Relaxed point defects in Ag2GeO3 (P212121)

Each is one defect in a periodic cell, named by the atoms that it adds and removes. Nearby atoms may have rearranged, and its site needn't be the most stable one. Unless it was free, the lattice is the bulk crystal's, which may come from another functional.

One O vacancy (Ag32Ge16O47), relaxed in r2SCAN:
95
Lattice="9.3091 6.9853 0 9.3091 -6.9853 0 0 -6.9853 -10.5686" pbc="T T T"
O 12.175 -2.794 -10.167
Ag 10.852 -1.029 -10.192
O 7.716 -9.878 -10.127
O 12.364 -9.891 -10.107
O 7.666 -2.902 -10.139
O 3.356 -5.812 -9.96
Ge 6.914 -11.388 -9.876
Ge 11.545 -11.397 -9.88
O 8.041 -5.79 -9.948
O 17.338 -5.792 -9.871
O 12.709 -5.654 -9.934
Ge 6.884 -4.426 -9.88
Ge 11.485 -4.367 -9.886
Ag 6.573 -7.905 -9.253
Ag 11.239 -7.866 -9.25
Ag 15.836 -7.873 -9.238
O 15.346 -4.415 -8.353
O 1.443 -4.494 -8.321
O 6.074 -4.526 -8.335
O 10.699 -4.473 -8.331
Ag 9.25 -9.756 -8.157
Ag 4.57 -2.77 -8.151
Ag 9.224 -2.751 -8.151
Ag 13.851 -2.717 -8.14
Ag 4.7 -6.309 -7.734
Ag 9.402 -6.264 -7.668
Ag 14.046 -6.205 -7.677
Ag 9.437 0.681 -7.728
O 12.51 -1.018 -7.587
O 7.909 -7.991 -7.495
O 12.55 -7.943 -7.492
O 7.885 -1.022 -7.522
Ag 2.763 -4.41 -6.585
Ag 7.402 -4.415 -6.581
Ag 12.051 -4.392 -6.569
Ag 16.712 -4.389 -6.597
Ge 7.083 -7.9 -5.956
Ge 7.082 -0.932 -5.97
Ge 11.737 -0.943 -6.036
O 10.599 -9.264 -5.887
Ge 11.742 -7.885 -5.943
O 5.924 -2.297 -5.908
O 10.579 -2.319 -5.926
O 15.261 -2.295 -5.877
O 10.911 0.556 -5.763
O 6.276 -6.394 -5.714
O 10.937 -6.383 -5.653
O 6.302 0.589 -5.722
O 3.95 -4.085 -4.834
O 8.603 -4.097 -4.814
O 13.278 -4.074 -4.815
O 8.61 2.926 -4.822
O 8.261 -1.214 -4.662
O 12.894 -1.195 -4.683
Ge 9.407 -9.532 -4.589
O 8.268 -8.159 -4.643
Ge 4.767 -2.585 -4.579
Ge 9.413 -2.583 -4.601
Ge 14.056 -2.55 -4.585
O 3.616 -1.205 -4.635
Ag 5.083 -6.085 -3.964
Ag 5.092 0.909 -3.973
Ag 9.73 0.894 -3.999
Ag 9.731 -6.09 -3.882
O 10.231 -2.483 -3.059
O 0.911 -2.454 -3.031
O 5.588 -2.534 -3.038
O 14.869 -2.445 -3.033
Ag 7.056 2.784 -2.888
Ag 11.71 2.775 -2.9
Ag 7.136 -4.334 -2.825
Ag 11.723 -4.208 -2.843
Ag 2.286 -0.729 -2.463
Ag 6.914 -0.754 -2.404
Ag 11.571 -0.712 -2.427
Ag 16.214 -0.709 -2.358
O 3.742 0.986 -2.23
O 8.399 1.003 -2.242
O 13.057 1.037 -2.226
O 8.509 -6.15 -2.071
Ag 4.229 -2.575 -1.295
Ag 8.917 -2.613 -1.311
Ag 13.543 -2.569 -1.294
Ag 8.91 4.428 -1.278
Ge 4.559 0.912 -0.678
Ge 9.21 0.909 -0.696
Ge 13.868 0.978 -0.678
O 5.741 -4.662 -0.644
O 10.337 -4.697 -0.583
O 5.708 2.283 -0.629
O 10.341 2.299 -0.644
Ge 9.342 -6.237 -0.499
O 5.361 -0.597 -0.442
O 10.041 -0.581 -0.438
O 14.607 -0.553 -0.39
